Relaxed crystal structures

WO3 (Fd-3m), relaxed in PBE:
{"group": "Fd-3m", "origin": 2, "cell": {"a": 10.329}, "sites": [["W", "16c", 0, 0, 0], ["O", "48f", 0.3068, 0.125, 0.125]]}

WO3 (P6/mmm), relaxed in PBE:
{"group": "P6/mmm", "cell": {"a": 7.443, "c": 3.826}, "sites": [["W", "3f", 0.5, 0, 0], ["O", "3g", 0.5, 0, 0.5], ["O", "6l", 0.2145, 0.429, 0]]}

MnWO4 (P2/c), relaxed in PBE:
{"group": "P2/c", "cell": {"a": 4.791, "b": 5.813, "c": 5.015, "beta": 91.17}, "sites": [["Mn", "2f", 0.5, 0.6793, 0.25], ["W", "2e", 0, 0.1782, 0.25], ["O", "4g", 0.2137, 0.1062, 0.9395], ["O", "4g", 0.2554, 0.3723, 0.3994]]}

MnWO4 (F-43m), relaxed in PBE:
{"group": "F-43m", "cell": {"a": 8.727}, "sites": [["Mn", "4a", 0, 0, 0], ["W", "4c", 0.25, 0.25, 0.25], ["O", "16e", 0.1316, 0.1316, 0.1316]]}

Mn4W3O13 (P-43m), relaxed in PBE:
{"group": "P-43m", "cell": {"a": 8.569}, "sites": [["O", "1a", 0, 0, 0], ["Mn", "4e", 0.1426, 0.1426, 0.1426], ["W", "3d", 0.5, 0, 0], ["O", "12i", 0.1179, 0.1179, 0.3738]]}

Fe2WO6 (I4/mmm), relaxed in PBE:
{"group": "I4/mmm", "cell": {"a": 10.283, "c": 10.187}, "sites": [["Fe", "8i", 0.238, 0, 0], ["W", "4d", 0, 0.5, 0.25], ["O", "8h", 0.1441, 0.1441, 0], ["O", "16n", 0, 0.3585, 0.1481]]}

Fe2WO6 (P42/mmc), relaxed in PBE:
{"group": "P4_2/mmc", "cell": {"a": 7.757, "c": 10.185}, "sites": [["W", "2e", 0, 0, 0.25], ["Fe", "4j", 0.3453, 0, 0], ["O", "4k", 0.1755, 0.5, 0.5], ["O", "8o", 0, 0.1873, 0.6477]]}

Fe2WO6 (I4122), relaxed in PBE:
{"group": "I4_122", "cell": {"a": 11.446, "c": 10.904}, "sites": [["W", "4a", 0, 0, 0], ["Fe", "8f", 0.1244, 0.25, 0.125], ["O", "8d", 0.2165, 0.2165, 0], ["O", "16g", 0.0065, 0.127, 0.0962]]}
